Relaxed structures: F-43m ZnS(100) on P63mc ZnO(11-20)

2 cells of ZnS(100) on 1 of ZnO(11-20), with [001] along [0001]; the film is strained by +4.2% and −3.1% in the plane and −0.4% along its normal. The learned potential PET-MAD placed the film on the substrate, for up to three pairs of terminations. DFT then relaxed up to 6 Å on each side of the interface, with the rest of the substrate held and the rest of the film rigid, and the same atoms of each slab alone.

The strained slab of F-43m ZnS(100) alone (14 S and 14 Zn atoms), relaxed in r2SCAN+rVV10:
28
Lattice="5.2019 0 0 0 5.5981 0 0 0 30.24" pbc="T T F"
Zn 4.575 0.094 6.85
S 3.121 1.623 7.046
S 0.832 4.164 7.043
Zn 1.978 0.091 8.448
Zn 4.582 2.889 8.4
S 0.661 1.489 9.777
S 3.298 4.294 9.776
Zn 4.581 0.091 11.121
Zn 1.981 2.891 11.099
S 3.279 1.491 12.445
S 0.678 4.29 12.445
Zn 1.979 0.091 13.782
Zn 4.58 2.89 13.782
S 0.678 1.491 15.119
S 3.279 4.29 15.119
Zn 4.58 0.091 16.456
Zn 1.979 2.89 16.456
S 3.279 1.491 17.794
S 0.678 4.29 17.794
Zn 1.977 0.092 19.109
Zn 4.578 2.891 19.13
S 0.695 1.487 20.462
S 3.258 4.293 20.463
Zn 4.574 0.095 21.786
Zn 1.972 2.893 21.833
S 3.431 1.624 23.192
S 0.519 4.166 23.192
Zn 1.974 0.099 23.39

The interface (28 O, 14 S and 42 Zn atoms), relaxed in r2SCAN+rVV10:
84
Lattice="5.2019 0 0 0 5.5981 0 0 0 53.76" pbc="T T F"
O 3.242 0.98 6.625
O 0.642 4.628 6.628
Zn 5.065 0.711 6.871
Zn 2.465 4.895 6.873
O 0.631 1.843 8.247
Zn 2.601 1.911 8.196
Zn 0 3.692 8.195
O 3.232 3.761 8.246
O 3.218 0.95 9.844
O 0.618 4.651 9.844
Zn 5.193 0.916 9.877
Zn 2.592 4.683 9.879
O 0.627 1.866 11.466
Zn 2.603 1.866 11.466
Zn 0.002 3.732 11.466
O 3.228 3.732 11.466
Zn 0.002 0.933 13.082
O 3.228 0.933 13.082
O 0.627 4.665 13.082
Zn 2.603 4.665 13.082
O 0.627 1.866 14.698
Zn 2.603 1.866 14.698
Zn 0.002 3.732 14.698
O 3.228 3.732 14.698
Zn 0.002 0.933 16.314
O 3.228 0.933 16.314
O 0.627 4.665 16.314
Zn 2.603 4.665 16.314
O 0.627 1.866 17.93
Zn 2.603 1.866 17.93
Zn 0.002 3.732 17.93
O 3.228 3.732 17.93
Zn 0.002 0.933 19.546
O 3.228 0.933 19.546
O 0.627 4.665 19.546
Zn 2.603 4.665 19.546
O 0.627 1.866 21.162
Zn 2.603 1.866 21.162
Zn 0.002 3.732 21.162
O 3.228 3.732 21.162
O 3.239 0.908 22.733
Zn 0.005 0.945 22.799
O 0.633 4.675 22.773
Zn 2.608 4.653 22.781
Zn 2.578 1.831 24.325
O 0.607 1.872 24.446
O 3.232 3.678 24.371
Zn 5.201 3.743 24.37
O 3.238 0.795 25.819
Zn 2.602 4.535 26.024
O 0.647 4.705 25.976
Zn 5.198 0.975 26.107
Zn 2.634 1.585 27.498
Zn 5.078 3.804 27.503
O 3.135 3.422 27.592
O 0.761 2.079 27.737
S 4.093 0.163 28.63
Zn 2.907 4.104 29.513
Zn 0.363 1.475 29.616
S 4.199 2.81 30.941
S 1.582 5.539 30.887
Zn 2.894 1.348 32.219
Zn 0.264 4.229 32.276
S 4.174 0.001 33.606
S 1.589 2.78 33.557
Zn 0.282 1.39 34.917
Zn 2.883 4.189 34.917
S 4.183 2.789 36.254
S 1.582 5.588 36.254
Zn 2.883 1.39 37.591
Zn 0.282 4.189 37.591
S 1.582 2.789 38.928
S 4.183 5.588 38.928
Zn 0.282 1.39 40.265
Zn 2.883 4.189 40.265
S 4.182 2.789 41.585
S 1.581 5.587 41.613
Zn 2.89 1.415 42.934
Zn 0.265 4.165 42.936
S 1.581 2.792 44.312
S 4.179 5.591 44.254
Zn 0.601 1.071 45.533
Zn 2.558 4.52 45.537
S 1.569 5.586 47.141

The strained slab of F-43m ZnS(100) alone (14 S and 14 Zn atoms), relaxed in r2SCAN+rVV10:
28
Lattice="5.2019 0 0 0 5.5981 0 0 0 33.6" pbc="T T F"
S 4.18 5.597 7.234
Zn 5.157 1.06 8.852
Zn 3.21 4.527 8.851
S 4.183 2.795 10.079
S 1.582 5.593 10.143
Zn 2.871 1.421 11.459
Zn 0.293 4.167 11.459
S 1.581 2.794 12.803
S 4.182 5.593 12.78
Zn 0.281 1.394 14.125
Zn 2.882 4.193 14.125
S 4.183 2.793 15.462
S 1.582 5.593 15.462
Zn 2.882 1.394 16.799
Zn 0.281 4.193 16.799
S 1.582 2.793 18.137
S 4.183 5.593 18.137
Zn 0.281 1.394 19.474
Zn 2.882 4.193 19.474
S 4.182 2.793 20.794
S 1.58 5.591 20.821
Zn 2.89 1.419 22.142
Zn 0.264 4.169 22.144
S 1.581 2.796 23.52
S 4.179 5.595 23.462
Zn 0.6 1.075 24.742
Zn 2.557 4.524 24.745
S 1.569 5.591 26.349
